Relaxed structures from a DFT study of HfCp(NMe2)3 adsorbed on bare RuO2(110)

They can include metastable forms and reference structures, such as a clean host or a free molecule. Learned potentials proposed many of the starting structures, and made any amorphous part.

A slab (C11H23HfN3O72Ru36, net moment 9 μB), relaxed in r2SCAN+rVV10 with the first 36 atoms held:
146
Lattice="11.253 0 0 -4.1649 10.4539 0 0 0 33" pbc="T T F"
O 0 0 5
O 8.683 1.742 5
O 6.114 3.484 5
O 3.544 5.227 5
O 0.975 6.969 5
O -1.594 8.711 5
O 2.367 0.725 6.229
Ru 4.341 0.871 6.229
Ru 9.967 0.871 6.229
O 6.316 1.017 6.229
O -0.202 2.467 6.229
Ru 1.772 2.613 6.229
Ru 7.398 2.613 6.229
O 3.747 2.759 6.229
O 8.481 4.21 6.229
Ru -0.797 4.356 6.229
Ru 4.829 4.356 6.229
O 1.177 4.501 6.229
O 5.911 5.952 6.229
Ru 2.26 6.098 6.229
Ru 7.886 6.098 6.229
O -1.392 6.244 6.229
O 3.342 7.694 6.229
Ru -0.31 7.84 6.229
Ru 5.316 7.84 6.229
O 7.29 7.986 6.229
O 0.773 9.436 6.229
Ru -2.879 9.582 6.229
Ru 2.747 9.582 6.229
O 4.721 9.728 6.229
O 0 0 7.457
O 8.683 1.742 7.457
O 6.114 3.484 7.457
O 3.544 5.227 7.457
O 0.975 6.969 7.457
O -1.594 8.711 7.457
O 4.343 0.868 8.096
O 1.772 2.615 8.096
O -0.811 4.366 8.108
O 7.886 6.106 8.119
O 5.328 7.841 8.113
O 2.757 9.577 8.104
Ru 3.055 1.742 9.316
Ru 0.483 3.488 9.315
Ru 4.047 8.706 9.34
Ru 1.467 10.452 9.316
Ru 0 0.002 9.419
O 1.974 0.148 9.378
O 6.709 1.599 9.376
Ru 8.683 1.746 9.404
O -0.595 1.89 9.376
O 4.136 3.339 9.364
Ru 6.11 3.489 9.401
O 8.083 3.637 9.383
O 1.572 5.083 9.378
Ru 3.547 5.228 9.407
Ru 9.157 5.242 9.356
O 5.52 5.376 9.368
O -0.998 6.827 9.395
Ru 0.979 6.971 9.413
Ru 6.61 6.966 9.363
O 2.957 7.115 9.377
O 7.684 8.566 9.395
Ru -1.594 8.713 9.41
O 0.382 8.858 9.38
O 5.116 10.31 9.391
O 4.346 0.875 10.545
O 1.771 2.622 10.544
O -0.787 4.347 10.551
O 7.867 6.104 10.637
O 5.33 7.83 10.606
O 2.746 9.578 10.558
O 8.663 1.769 11.344
O 6.084 3.497 11.323
O 3.571 5.239 11.338
O -1.583 8.721 11.338
O -0.004 0.007 11.351
O 1.021 6.974 11.356
Ru 4.354 0.875 12.393
Ru 1.768 2.616 12.397
Ru -0.796 4.372 12.405
Ru 2.75 9.592 12.409
O 2.385 0.726 12.499
O -1.355 6.26 12.462
Ru 5.332 7.844 12.477
Ru -2.856 9.589 12.549
Ru 9.912 0.932 12.602
O 6.301 1.001 12.611
O -0.207 2.485 12.577
Ru 7.367 2.637 12.646
O 3.724 2.738 12.606
O 8.489 4.231 12.561
O 1.175 4.482 12.615
Ru 7.942 6.101 12.593
O 3.368 7.726 12.618
Ru -0.265 7.827 12.587
O 0.778 9.454 12.641
O 4.704 9.757 12.552
Ru 4.831 4.364 12.656
O 5.961 5.967 12.681
Ru 2.294 6.092 12.68
O 7.32 7.99 12.702
O 8.61 1.809 13.785
O 6.055 3.435 13.787
O 3.565 5.218 13.826
O 1.035 6.949 13.783
O -1.655 8.67 13.91
O -4.128 10.441 13.882
H 5.598 8.85 14.328
H -1.521 4.315 14.484
H -0.642 5.9 14.64
H 4.959 7.142 14.642
H 1.073 2.133 14.747
H 2.417 0.931 14.776
N 8.469 6.012 14.792
C -1.499 5.32 14.975
C 5.33 8.095 15.079
N 0.511 0.157 15.242
H 7.615 4.126 15.231
H 6.468 5.46 15.249
C 1.497 1.251 15.255
C 7.482 5.173 15.504
Hf -2.789 8.185 15.488
H 4.444 8.519 15.58
H 10.217 1.531 15.672
C 10.604 0.576 16.041
H -1.349 5.065 16.03
N 6.444 7.888 15.973
H 5.661 10.28 15.982
H -0.097 9.759 16.115
H 0.057 7.121 16.213
H 1.697 1.535 16.286
H 7.615 5.255 16.59
C -0.677 7.715 16.735
C -0.747 9.12 16.694
H 5.246 6.438 16.939
H 10.929 0.67 17.078
C 5.908 7.28 17.184
C -1.852 9.524 17.475
C -1.747 7.248 17.55
H 1.999 0.083 17.666
H -1.961 6.219 17.796
H 6.689 6.892 17.833
H 5.308 8.003 17.759
C -2.46 8.373 18.016
H -3.322 8.369 18.663

A slab (C11H23HfN3O72Ru36, net moment 10 μB), relaxed in r2SCAN+rVV10 with the first 36 atoms held:
146
Lattice="11.253 0 0 -4.1649 10.4539 0 0 0 33" pbc="T T F"
O 0 0 5
O 8.683 1.742 5
O 6.114 3.484 5
O 3.544 5.227 5
O 0.975 6.969 5
O -1.594 8.711 5
O 2.367 0.725 6.229
Ru 4.341 0.871 6.229
Ru 9.967 0.871 6.229
O 6.316 1.017 6.229
O -0.202 2.467 6.229
Ru 1.772 2.613 6.229
Ru 7.398 2.613 6.229
O 3.747 2.759 6.229
O 8.481 4.21 6.229
Ru -0.797 4.356 6.229
Ru 4.829 4.356 6.229
O 1.177 4.501 6.229
O 5.911 5.952 6.229
Ru 2.26 6.098 6.229
Ru 7.886 6.098 6.229
O -1.392 6.244 6.229
O 3.342 7.694 6.229
Ru -0.31 7.84 6.229
Ru 5.316 7.84 6.229
O 7.29 7.986 6.229
O 0.773 9.436 6.229
Ru -2.879 9.582 6.229
Ru 2.747 9.582 6.229
O 4.721 9.728 6.229
O 0 0 7.457
O 8.683 1.742 7.457
O 6.114 3.484 7.457
O 3.544 5.227 7.457
O 0.975 6.969 7.457
O -1.594 8.711 7.457
O 4.342 0.871 8.1
O 1.771 2.611 8.101
O -0.797 4.357 8.101
O 7.887 6.098 8.1
O 5.318 7.843 8.101
O 2.747 9.583 8.101
Ru 3.053 1.744 9.32
Ru 0.486 3.485 9.327
Ru -2.076 5.225 9.321
Ru 6.599 6.973 9.32
Ru 4.032 8.713 9.326
Ru 1.466 10.451 9.321
Ru 0.001 0 9.413
O 1.977 0.143 9.381
O 6.707 1.6 9.386
Ru 8.682 1.744 9.417
O -0.596 1.889 9.375
O 4.14 3.338 9.376
Ru 6.11 3.488 9.429
O 8.085 3.632 9.385
O 1.571 5.078 9.381
Ru 3.548 5.225 9.416
O 5.52 5.374 9.376
O -0.998 6.823 9.38
Ru 0.977 6.969 9.422
O 2.953 7.116 9.381
O 7.688 8.565 9.381
Ru -1.591 8.71 9.423
O 0.382 8.857 9.38
O 5.114 10.309 9.376
O 4.345 0.873 10.549
O 1.779 2.608 10.559
O -0.809 4.358 10.559
O 7.886 6.095 10.551
O 5.324 7.836 10.557
O 2.742 9.593 10.559
O 8.679 1.746 11.342
O 3.568 5.211 11.336
O 0.966 6.976 11.341
O -4.159 10.452 11.336
O 6.105 3.495 11.387
O -1.592 8.71 11.373
Ru 4.35 0.868 12.4
Ru 1.781 2.613 12.429
Ru -0.788 4.35 12.446
Ru 7.894 6.093 12.402
Ru 5.322 7.833 12.427
Ru 2.756 9.577 12.44
O -0.194 2.479 12.543
O 1.182 4.499 12.512
O 3.349 7.691 12.506
O 4.716 9.716 12.54
O 2.393 0.737 12.607
Ru 9.972 0.869 12.645
O 6.307 0.997 12.627
O 3.755 2.747 12.593
O 8.497 4.227 12.633
O 5.927 5.953 12.603
Ru 2.276 6.087 12.572
O -1.398 6.242 12.597
Ru -0.315 7.845 12.638
O 7.291 7.96 12.605
O 0.772 9.445 12.591
Ru 7.404 2.611 12.676
Ru 4.822 4.363 12.67
Ru -2.885 9.588 12.677
O 11.237 0.012 13.803
O 8.709 1.724 13.795
O 6.129 3.475 13.793
O -1.622 8.731 13.784
O 1.053 6.923 13.915
O 3.454 5.288 13.971
H 1.333 2.346 14.316
H -0.603 4.615 14.327
H 5.414 8.287 14.305
H 2.506 9.323 14.337
H 2.912 3.153 14.776
H 5.229 6.571 14.928
H 4.086 9.874 15.042
H -0.541 2.99 15.118
C 1.885 2.971 15.08
C 5 7.618 15.123
C -0.206 4.022 15.245
C 3.249 9.192 15.207
N 1.19 4.181 15.397
N 3.613 7.83 15.363
H 4.8 3.903 15.641
Hf 2.115 6.203 15.552
H 1.889 2.228 15.897
H -1.015 6.726 15.93
H 5.659 7.98 15.933
H 0.463 8.903 15.945
H -0.82 4.495 16.011
H 2.628 9.603 16.008
C -0.156 6.874 16.568
C 0.639 8.043 16.572
C 4.479 4.041 16.682
N 3.898 5.349 16.848
H 3.729 3.272 16.888
H 5.342 3.881 17.333
C 0.39 5.973 17.503
H 5.689 6.183 17.523
C 1.677 7.856 17.507
H 0.035 4.983 17.738
C 4.629 6.132 17.808
H 2.454 8.562 17.752
H 4.231 7.139 17.881
C 1.53 6.569 18.074
H 4.601 5.644 18.792
H 2.153 6.131 18.837

A slab (C11H23HfN3O72Ru36, net moment 9.2 μB), relaxed in r2SCAN+rVV10 with the first 36 atoms held:
146
Lattice="11.253 0 0 -4.1649 10.4539 0 0 0 33" pbc="T T F"
O 0 0 5
O 8.683 1.742 5
O 6.114 3.484 5
O 3.544 5.227 5
O 0.975 6.969 5
O -1.594 8.711 5
O 2.367 0.725 6.229
Ru 4.341 0.871 6.229
Ru 9.967 0.871 6.229
O 6.316 1.017 6.229
O -0.202 2.467 6.229
Ru 1.772 2.613 6.229
Ru 7.398 2.613 6.229
O 3.747 2.759 6.229
O 8.481 4.21 6.229
Ru -0.797 4.356 6.229
Ru 4.829 4.356 6.229
O 1.177 4.501 6.229
O 5.911 5.952 6.229
Ru 2.26 6.098 6.229
Ru 7.886 6.098 6.229
O -1.392 6.244 6.229
O 3.342 7.694 6.229
Ru -0.31 7.84 6.229
Ru 5.316 7.84 6.229
O 7.29 7.986 6.229
O 0.773 9.436 6.229
Ru -2.879 9.582 6.229
Ru 2.747 9.582 6.229
O 4.721 9.728 6.229
O 0 0 7.457
O 8.683 1.742 7.457
O 6.114 3.484 7.457
O 3.544 5.227 7.457
O 0.975 6.969 7.457
O -1.594 8.711 7.457
O 4.333 0.86 8.1
O 1.761 2.604 8.103
O -0.815 4.35 8.111
O 7.868 6.09 8.121
O 5.315 7.82 8.122
O 2.752 9.561 8.107
Ru 3.046 1.738 9.331
Ru 0.48 3.478 9.33
Ru 1.463 10.441 9.314
O 1.968 0.138 9.386
O 6.708 1.581 9.351
Ru 8.679 1.728 9.41
O -0.6 1.877 9.395
O 4.131 3.328 9.358
Ru 6.11 3.47 9.387
O 8.081 3.62 9.399
O 1.557 5.074 9.355
Ru 3.533 5.218 9.387
Ru 9.144 5.23 9.356
O 5.514 5.363 9.402
O -1.012 6.816 9.368
Ru 0.963 6.959 9.409
Ru 6.597 6.962 9.38
O 2.942 7.106 9.401
O 7.677 8.555 9.367
Ru -1.605 8.701 9.409
Ru 4.045 8.688 9.359
O 0.372 8.848 9.389
O 5.112 10.294 9.371
Ru 7.083 10.44 9.41
O 4.342 0.865 10.544
O 1.766 2.611 10.582
O -0.795 4.363 10.556
O 7.894 6.119 10.645
O 5.333 7.855 10.645
O 2.754 9.589 10.561
O 6.095 3.409 11.296
O 3.487 5.178 11.295
O 0.913 6.935 11.349
O -1.636 8.665 11.336
O 7.067 10.399 11.337
O 8.67 1.677 11.353
Ru 4.335 0.817 12.394
Ru 4.75 4.231 12.449
Ru -0.809 4.333 12.409
Ru 2.732 9.563 12.415
O 2.378 0.71 12.548
Ru 1.752 2.583 12.459
O 3.718 2.671 12.548
O 8.487 4.172 12.498
O 3.302 7.686 12.498
O -0.208 2.473 12.571
Ru 7.413 2.578 12.585
O 1.163 4.475 12.619
O 5.882 5.91 12.573
Ru 2.216 6.095 12.577
Ru 7.897 6.056 12.591
Ru 5.269 7.84 12.591
O 0.775 9.424 12.581
Ru -2.887 9.563 12.649
Ru 9.975 0.85 12.668
O 6.289 0.994 12.663
O -1.412 6.196 12.696
Ru -0.338 7.827 12.674
O 4.688 9.698 12.695
O 7.258 7.944 12.751
O 0.075 0.076 13.796
O 8.726 1.726 13.768
O 3.643 5.286 13.831
O 0.935 6.991 13.773
O -1.56 8.785 13.797
O 6.125 3.595 13.852
Hf 5.533 5.422 14.571
H 1.258 1.98 14.683
H -1.689 4.602 14.822
N 7.783 5.756 14.832
N 5.016 7.63 14.827
H 8.091 3.634 14.945
H 2.939 7.09 14.942
H 3.257 8.833 14.862
H -3.078 7.824 15.123
H 6.767 8.802 15.109
C 1.85 2.759 15.179
C 8.542 4.571 15.246
C 3.629 7.865 15.253
H 3.76 1.752 15.445
H 0.342 4.422 15.436
H -1.722 6.782 15.44
H 5.278 9.637 15.439
C 8.443 6.867 15.536
C 5.785 8.67 15.53
C 3.12 2.607 15.614
C 1.324 4.032 15.662
H 5.81 2.524 16.053
H 8.681 4.58 16.337
H 3.593 7.971 16.347
C 2.252 4.654 16.405
C 3.434 3.736 16.559
N 4.809 4.316 16.556
H 8.195 6.846 16.608
H 5.869 8.429 16.6
C 5.777 3.24 16.871
H 2.143 5.609 16.895
H 6.769 3.672 16.98
H 4.233 6.179 17.382
H 3.311 3.275 17.564
C 4.91 5.357 17.602
H 5.934 5.739 17.623
H 5.497 2.745 17.809
H 4.671 4.946 18.59

A slab (C11H23HfN3O72Ru36, net moment 5.3 μB), relaxed in rev-vdW-DF2 with the first 36 atoms held:
146
Lattice="11.316 0 0 -4.1882 10.5124 0 0 0 33.1848" pbc="T T F"
O 0 0 5.028
O 8.732 1.752 5.028
O 6.148 3.503 5.028
O 3.564 5.256 5.028
O 0.981 7.008 5.028
O -1.603 8.76 5.028
O 2.38 0.729 6.264
Ru 4.365 0.876 6.264
Ru 10.023 0.876 6.264
O 6.351 1.023 6.264
O -0.203 2.481 6.264
Ru 1.782 2.628 6.264
Ru 7.439 2.628 6.264
O 3.768 2.775 6.264
O 8.528 4.234 6.264
Ru -0.802 4.38 6.264
Ru 4.856 4.38 6.264
O 1.184 4.526 6.264
O 5.944 5.985 6.264
Ru 2.273 6.132 6.264
Ru 7.93 6.132 6.264
O -1.4 6.279 6.264
O 3.361 7.737 6.264
Ru -0.312 7.884 6.264
Ru 5.346 7.884 6.264
O 7.331 8.031 6.264
O 0.777 9.489 6.264
Ru -2.895 9.636 6.264
Ru 2.762 9.636 6.264
O 4.747 9.783 6.264
O 0 0 7.499
O 8.732 1.752 7.499
O 6.148 3.503 7.499
O 3.564 5.256 7.499
O 0.981 7.008 7.499
O -1.603 8.76 7.499
O 4.365 0.872 8.158
O 1.779 2.623 8.157
O -0.801 4.38 8.157
O 7.933 6.135 8.158
O 5.35 7.889 8.157
O 2.764 9.637 8.158
O 1.985 0.135 9.432
O 6.746 1.618 9.435
Ru 3.069 1.751 9.369
O -0.606 1.892 9.432
O 4.168 3.36 9.418
Ru 0.489 3.503 9.372
O 8.123 3.647 9.435
O 1.587 5.111 9.427
Ru -2.088 5.255 9.37
Ru 3.572 5.251 9.443
O 5.549 5.398 9.417
O -0.992 6.865 9.434
Ru 6.638 7.013 9.369
O 2.967 7.147 9.427
O 7.738 8.619 9.432
Ru 4.056 8.762 9.373
O 0.383 8.894 9.433
O 5.147 10.376 9.433
Ru 1.474 10.509 9.37
Ru 8.727 1.756 9.456
Ru 6.142 3.509 9.468
Ru 0.988 7.003 9.465
Ru -1.597 8.756 9.465
Ru -4.185 10.511 9.455
O 4.369 0.879 10.589
O 1.792 2.628 10.598
O -0.81 4.383 10.593
O 7.93 6.128 10.589
O 5.351 7.876 10.597
O 2.756 9.642 10.595
O 8.707 1.77 11.388
O 6.13 3.52 11.431
O 3.595 5.236 11.362
O 0.973 7.014 11.408
O -1.594 8.754 11.418
O -4.172 10.503 11.384
Ru 4.368 0.876 12.467
Ru 1.78 2.628 12.495
Ru -0.79 4.372 12.507
Ru 7.933 6.13 12.469
O 3.369 7.734 12.549
Ru 5.347 7.886 12.494
Ru 2.774 9.63 12.502
O 2.41 0.742 12.625
O 6.328 1 12.639
O -0.204 2.488 12.565
O 3.755 2.754 12.638
O 8.543 4.264 12.645
O 1.191 4.522 12.551
O 5.961 6.007 12.64
Ru 2.312 6.106 12.633
O -1.415 6.263 12.624
O 7.332 8 12.623
O 0.785 9.511 12.62
O 4.742 9.781 12.562
Ru 10.021 0.879 12.669
Ru 7.437 2.631 12.702
Ru 4.817 4.41 12.728
Ru -0.302 7.878 12.693
Ru -2.899 9.639 12.705
O 11.307 0.005 13.814
O 8.736 1.747 13.816
O 6.132 3.512 13.773
O -1.602 8.76 13.791
O 1.076 6.948 13.931
O 3.455 5.319 14.052
H 1.346 2.378 14.366
H -0.617 4.648 14.357
H 5.439 8.348 14.363
H 2.497 9.413 14.378
H 2.906 3.147 14.976
H 5.233 6.638 15.057
H 4.097 9.977 15.092
H -0.584 3.018 15.19
C 1.848 2.993 15.195
C 5.002 7.698 15.204
C -0.24 4.058 15.302
C 3.254 9.289 15.253
N 3.608 7.924 15.411
N 1.154 4.216 15.471
H 4.43 3.884 15.638
Hf 2.164 6.219 15.703
H -1.011 6.791 15.894
H 0.499 8.959 15.927
H 1.76 2.238 16.006
H -0.871 4.559 16.048
H 5.646 8.095 16.022
H 2.622 9.701 16.057
C 4.68 4.317 16.608
H 5.76 4.568 16.58
C -0.171 6.943 16.567
C 0.643 8.1 16.578
N 3.874 5.48 16.914
H 4.561 3.535 17.388
C 0.324 6.052 17.551
C 1.639 7.923 17.57
H -0.061 5.068 17.801
H 5.552 6.361 17.842
H 2.416 8.634 17.839
C 4.476 6.17 18.035
C 1.443 6.651 18.166
H 3.996 7.132 18.237
H 4.438 5.554 18.958
H 2.03 6.213 18.966

A slab (C11H23HfN3O72Ru36, net moment 6.4 μB), relaxed in vdW-DF2 with the first 36 atoms held:
146
Lattice="11.6063 0 0 -4.2956 10.7821 0 0 0 34.0362" pbc="T T F"
O 0 0 5.157
O 8.956 1.797 5.157
O 6.306 3.593 5.157
O 3.655 5.391 5.157
O 1.006 7.188 5.157
O -1.644 8.985 5.157
O 2.441 0.748 6.425
Ru 4.477 0.898 6.425
Ru 10.28 0.898 6.425
O 6.514 1.049 6.425
O -0.208 2.545 6.425
Ru 1.828 2.695 6.425
Ru 7.63 2.695 6.425
O 3.865 2.846 6.425
O 8.747 4.342 6.425
Ru -0.822 4.493 6.425
Ru 4.981 4.493 6.425
O 1.214 4.642 6.425
O 6.097 6.139 6.425
Ru 2.331 6.29 6.425
Ru 8.134 6.29 6.425
O -1.436 6.44 6.425
O 3.447 7.936 6.425
Ru -0.32 8.086 6.425
Ru 5.483 8.086 6.425
O 7.519 8.237 6.425
O 0.797 9.732 6.425
Ru -2.969 9.883 6.425
Ru 2.833 9.883 6.425
O 4.869 10.034 6.425
O 0 0 7.691
O 8.956 1.797 7.691
O 6.306 3.593 7.691
O 3.655 5.391 7.691
O 1.006 7.188 7.691
O -1.644 8.985 7.691
O 4.482 0.901 8.367
O 1.831 2.697 8.367
O -0.82 4.495 8.366
O 8.136 6.293 8.366
O 5.487 8.092 8.366
O 2.836 9.888 8.367
Ru 5.808 0.002 9.616
Ru 3.152 1.803 9.616
Ru 0.508 3.597 9.614
Ru -2.14 5.392 9.614
Ru 6.809 7.194 9.612
Ru 4.161 8.989 9.617
Ru 0.006 0.003 9.701
O 2.039 0.147 9.673
O 6.923 1.658 9.683
Ru 8.958 1.803 9.703
O -0.613 1.947 9.669
O 4.274 3.451 9.673
Ru 6.304 3.602 9.71
O 8.338 3.745 9.676
O 1.625 5.246 9.676
Ru 3.662 5.393 9.7
O 5.691 5.543 9.666
O -1.022 7.044 9.675
Ru 1.009 7.191 9.704
O 3.044 7.338 9.673
O 7.935 8.842 9.678
Ru -1.637 8.986 9.707
O 0.394 9.133 9.669
O 5.28 10.641 9.675
O 4.479 0.898 10.875
O 1.838 2.687 10.875
O -0.83 4.498 10.871
O 8.135 6.289 10.87
O 5.491 8.085 10.874
O 2.826 9.889 10.877
O 0.018 0.007 11.678
O 8.961 1.814 11.68
O 6.303 3.614 11.72
O 3.686 5.385 11.684
O 0.999 7.21 11.687
O -1.627 8.995 11.711
Ru 4.489 0.905 12.795
Ru 1.839 2.702 12.827
Ru -0.807 4.495 12.815
Ru 8.144 6.295 12.79
Ru 5.494 8.09 12.805
Ru 2.849 9.889 12.813
O 1.224 4.647 12.86
O -1.439 6.438 12.942
O 3.459 7.944 12.891
O 4.868 10.026 12.913
O 2.477 0.774 12.991
Ru 10.291 0.906 13.026
O 6.501 1.036 12.97
O -0.181 2.569 12.951
Ru 7.637 2.706 13.044
O 3.87 2.837 12.955
O 8.767 4.379 12.984
Ru 4.977 4.505 13.046
O 6.112 6.16 12.977
Ru 2.348 6.286 12.959
Ru -0.312 8.094 13.03
O 7.525 8.211 12.957
O 0.818 9.752 12.979
Ru -2.963 9.892 13.045
O 11.599 0.004 14.179
O 8.972 1.792 14.174
O 6.314 3.596 14.164
O -1.648 8.986 14.158
O 3.459 5.495 14.425
O 1.121 7.115 14.355
H 2.049 2.994 14.745
H -0.581 4.822 14.727
H 5.553 8.38 14.821
H 2.815 9.736 14.901
H 5.331 6.764 15.598
H -0.755 3.31 15.693
C -0.356 4.325 15.732
C 5.135 7.824 15.712
H 4.349 10.14 15.722
C 1.69 3.136 15.838
C 3.456 9.519 15.811
N 3.731 8.101 15.91
H 1.051 2.27 16.034
H 4.383 3.993 16.005
N 1.05 4.393 16.034
Hf 2.172 6.429 16.132
H 2.624 3.042 16.386
H -0.981 4.93 16.387
H -1.033 7.268 16.376
H 5.774 8.235 16.513
H 0.667 9.295 16.459
H 2.837 9.91 16.62
H 5.766 4.705 16.829
C 4.714 4.405 16.95
C -0.194 7.338 17.051
C 0.725 8.419 17.085
N 3.882 5.54 17.368
H 4.699 3.616 17.718
C 0.2 6.397 18.038
C 1.688 8.142 18.096
H -0.279 5.461 18.267
H 5.55 6.355 18.392
H 2.505 8.778 18.394
C 4.484 6.142 18.563
C 1.366 6.882 18.674
H 3.995 7.069 18.843
H 4.436 5.447 19.415
H 1.891 6.392 19.477

A slab (C11H23HfN3O72Ru36, net moment 1.8 μB), relaxed in rev-vdW-DF2 with the first 36 atoms held:
146
Lattice="11.316 0 0 -4.1882 10.5124 0 0 0 33.1848" pbc="T T F"
O 0 0 5.028
O 8.732 1.752 5.028
O 6.148 3.503 5.028
O 3.564 5.256 5.028
O 0.981 7.008 5.028
O -1.603 8.76 5.028
O 2.38 0.729 6.264
Ru 4.365 0.876 6.264
Ru 10.023 0.876 6.264
O 6.351 1.023 6.264
O -0.203 2.481 6.264
Ru 1.782 2.628 6.264
Ru 7.439 2.628 6.264
O 3.768 2.775 6.264
O 8.528 4.234 6.264
Ru -0.802 4.38 6.264
Ru 4.856 4.38 6.264
O 1.184 4.526 6.264
O 5.944 5.985 6.264
Ru 2.273 6.132 6.264
Ru 7.93 6.132 6.264
O -1.4 6.279 6.264
O 3.361 7.737 6.264
Ru -0.312 7.884 6.264
Ru 5.346 7.884 6.264
O 7.331 8.031 6.264
O 0.777 9.489 6.264
Ru -2.895 9.636 6.264
Ru 2.762 9.636 6.264
O 4.747 9.783 6.264
O 0 0 7.499
O 8.732 1.752 7.499
O 6.148 3.503 7.499
O 3.564 5.256 7.499
O 0.981 7.008 7.499
O -1.603 8.76 7.499
O 4.353 0.86 8.158
O 1.768 2.613 8.161
O -0.821 4.369 8.168
O 7.912 6.123 8.179
O 5.344 7.864 8.181
O 2.764 9.611 8.164
O 1.971 0.127 9.446
O 6.746 1.593 9.392
Ru 3.06 1.744 9.38
Ru 8.724 1.737 9.45
O -0.612 1.879 9.449
O 4.156 3.349 9.4
Ru 0.482 3.493 9.38
Ru 6.141 3.487 9.427
O 8.118 3.633 9.447
O 1.57 5.104 9.394
Ru 3.553 5.244 9.427
Ru 9.196 5.259 9.403
O 5.538 5.385 9.448
O -1.012 6.858 9.414
Ru 0.969 6.995 9.447
Ru 6.632 6.998 9.424
O 2.955 7.134 9.449
O 7.722 8.606 9.418
Ru 4.067 8.738 9.406
O 0.369 8.886 9.444
O 5.142 10.358 9.417
Ru 1.469 10.495 9.366
Ru -1.614 8.747 9.451
Ru 7.12 10.498 9.45
O 4.364 0.866 10.584
O 1.774 2.622 10.625
O -0.804 4.381 10.595
O 2.765 9.637 10.603
O 7.934 6.142 10.675
O 5.354 7.892 10.675
O 6.122 3.398 11.347
O 3.48 5.187 11.345
O 8.699 1.679 11.397
O 0.919 6.95 11.39
O -1.65 8.692 11.383
O 7.088 10.448 11.382
Ru 4.332 0.791 12.461
Ru 1.744 2.565 12.537
Ru 4.757 4.229 12.499
O 8.515 4.181 12.544
Ru -0.831 4.331 12.474
O 3.315 7.703 12.541
Ru 2.732 9.586 12.485
O 2.37 0.684 12.571
O -0.23 2.462 12.591
Ru 7.43 2.567 12.637
O 3.717 2.65 12.599
O 5.899 5.919 12.568
Ru 2.215 6.098 12.628
O 0.768 9.448 12.585
Ru 10.003 0.826 12.682
O 6.291 0.967 12.685
O 1.152 4.462 12.661
Ru 7.924 6.06 12.656
O -1.431 6.199 12.709
Ru -0.352 7.832 12.683
Ru 5.277 7.855 12.656
Ru -2.938 9.577 12.674
O 4.694 9.732 12.711
O 7.272 7.951 12.784
O 0.058 0.081 13.805
O 8.732 1.737 13.786
O 0.965 7.001 13.792
O -1.568 8.81 13.784
O 6.155 3.6 13.893
O 3.647 5.306 13.873
Hf 5.577 5.476 14.582
H 1.295 1.957 14.7
H -1.693 4.62 14.878
N 7.836 5.784 14.896
N 5.035 7.684 14.89
H 3.263 8.889 14.905
H 8.133 3.653 15.003
H 2.954 7.132 15.003
C 1.884 2.76 15.187
H -3.093 7.867 15.174
H 6.802 8.856 15.155
C 8.593 4.593 15.309
C 3.644 7.919 15.311
H 3.831 1.788 15.44
H 0.329 4.386 15.481
H -1.719 6.821 15.491
H 5.304 9.707 15.488
C 3.162 2.627 15.628
C 8.501 6.904 15.592
C 5.812 8.731 15.582
C 1.329 4.016 15.696
H 5.866 2.575 16.093
H 8.735 4.599 16.407
C 2.252 4.652 16.447
H 3.603 8.036 16.412
C 3.455 3.755 16.589
N 4.828 4.358 16.604
H 8.256 6.887 16.673
H 5.902 8.496 16.662
C 5.806 3.286 16.924
H 2.12 5.604 16.955
H 6.798 3.732 17.063
H 4.208 6.211 17.447
H 3.334 3.275 17.596
C 4.901 5.391 17.666
H 5.924 5.793 17.705
H 5.513 2.77 17.857
H 4.653 4.96 18.654
